Relaxed crystal structures

Mg(OH)Br (P63mc), relaxed in r2SCAN+rVV10:
{"group": "P6_3mc", "cell": {"a": 3.483, "c": 10.594}, "sites": [["Mg", "2b", "1/3", "2/3", 0], ["O", "2a", 0, 0, 0.0664], ["H", "2a", 0, 0, 0.1581], ["Br", "2b", "1/3", "2/3", 0.3287]]}

MgHBr (R-3m), relaxed in r2SCAN+rVV10:
{"group": "R-3m", "cell": {"a": 3.754, "c": 26.374}, "sites": [["Mg", "6c", 0, 0, 0.1189], ["H", "6c", 0, 0, 0.1899], ["Br", "6c", 0, 0, 0.3955]]}

MgHBr (C2/m), relaxed in r2SCAN+rVV10:
{"group": "C2/m", "cell": {"a": 7.389, "b": 3.535, "c": 9.035, "beta": 109.74}, "sites": [["Mg", "4i", 0.1928, 0, 0.352], ["H", "4i", 0.1803, 0, 0.5584], ["Br", "4i", 0.4289, 0, 0.1894]]}

Mg(OH)Br (P-3m1), relaxed in r2SCAN+rVV10:
{"group": "P-3m1", "cell": {"a": 3.486, "c": 10.974}, "sites": [["Mg", "2c", 0, 0, 0.2006], ["O", "2d", "1/3", "2/3", 0.1132], ["H", "2d", "1/3", "2/3", 0.0251], ["Br", "2d", "1/3", "2/3", 0.6518]]}

MgH2 (P-3m1), relaxed in r2SCAN+rVV10:
{"group": "P-3m1", "cell": {"a": 3, "c": 4.405}, "sites": [["Mg", "1a", 0, 0, 0], ["H", "2d", "1/3", "2/3", 0.2095]]}

Mg3H2O2 (R-3m), relaxed in r2SCAN+rVV10:
{"group": "R-3m", "cell": {"a": 2.98, "c": 26.498}, "sites": [["Mg", "3a", 0, 0, 0], ["Mg", "6c", 0, 0, 0.2417], ["O", "6c", 0, 0, 0.3789], ["H", "6c", 0, 0, 0.1263]]}

Mg3H4O (P-3m1), relaxed in r2SCAN+rVV10:
{"group": "P-3m1", "cell": {"a": 2.989, "c": 10.815}, "sites": [["O", "1a", 0, 0, 0], ["Mg", "2d", "1/3", "2/3", 0.1127], ["H", "2d", "1/3", "2/3", 0.802], ["Mg", "1b", 0, 0, 0.5], ["H", "2d", "1/3", "2/3", 0.4148]]}

Mg3H4O (P3m1), relaxed in r2SCAN+rVV10:
{"group": "P3m1", "cell": {"a": 2.989, "c": 10.889}, "sites": [["O", "1a", 0, 0, 0], ["Mg", "1b", "1/3", "2/3", 0.1119], ["H", "1c", "2/3", "1/3", 0.1972], ["H", "1a", 0, 0, 0.4273], ["Mg", "1b", "1/3", "2/3", 0.5125], ["H", "1c", "2/3", "1/3", 0.5965], ["H", "1b", "1/3", "2/3", 0.8037], ["Mg", "1c", "2/3", "1/3", 0.8881]]}

Mg3H4O (R-3m), relaxed in r2SCAN+rVV10:
{"group": "R-3m", "cell": {"a": 2.985, "c": 33.48}, "sites": [["O", "3a", 0, 0, 0], ["Mg", "6c", 0, 0, 0.3697], ["Mg", "3b", 0, 0, 0.5], ["H", "6c", 0, 0, 0.2692], ["H", "6c", 0, 0, 0.139]]}

Mg3H4O (P3m1), relaxed in r2SCAN:
{"group": "P3m1", "cell": {"a": 2.993, "c": 11.312}, "sites": [["O", "1a", 0, 0, 0], ["Mg", "1b", "1/3", "2/3", 0.1078], ["H", "1c", "2/3", "1/3", 0.1898], ["H", "1a", 0, 0, 0.4317], ["Mg", "1b", "1/3", "2/3", 0.5135], ["H", "1c", "2/3", "1/3", 0.5945], ["H", "1b", "1/3", "2/3", 0.8107], ["Mg", "1c", "2/3", "1/3", 0.8922]]}

Mg3H4O (Cmcm), relaxed in r2SCAN+rVV10:
{"group": "Cmcm", "cell": {"a": 3.666, "b": 9.607, "c": 9.977}, "sites": [["Mg", "4c", 0, 0.1873, 0.25], ["Mg", "8f", 0, 0.1395, 0.5735], ["O", "4c", 0, 0.7686, 0.25], ["H", "8f", 0, 0.0546, 0.1094], ["H", "8f", 0, 0.3136, 0.0531]]}

Mg3H4O (R-3m), relaxed in r2SCAN+rVV10:
{"group": "R-3m", "cell": {"a": 2.992, "c": 64.339}, "sites": [["Mg", "3a", 0, 0, 0], ["Mg", "3b", 0, 0, 0.5], ["Mg", "6c", 0, 0, 0.2956], ["Mg", "6c", 0, 0, 0.1012], ["O", "6c", 0, 0, 0.3521], ["H", "6c", 0, 0, 0.052], ["H", "6c", 0, 0, 0.2464], ["H", "6c", 0, 0, 0.4488], ["H", "6c", 0, 0, 0.1524]]}

Mg3H4O (R-3m), relaxed in r2SCAN+rVV10:
{"group": "R-3m", "cell": {"a": 2.993, "c": 31.868}, "sites": [["Mg", "3a", 0, 0, 0], ["Mg", "6c", 0, 0, 0.2049], ["O", "3b", 0, 0, 0.5], ["H", "6c", 0, 0, 0.0996], ["H", "6c", 0, 0, 0.3046]]}
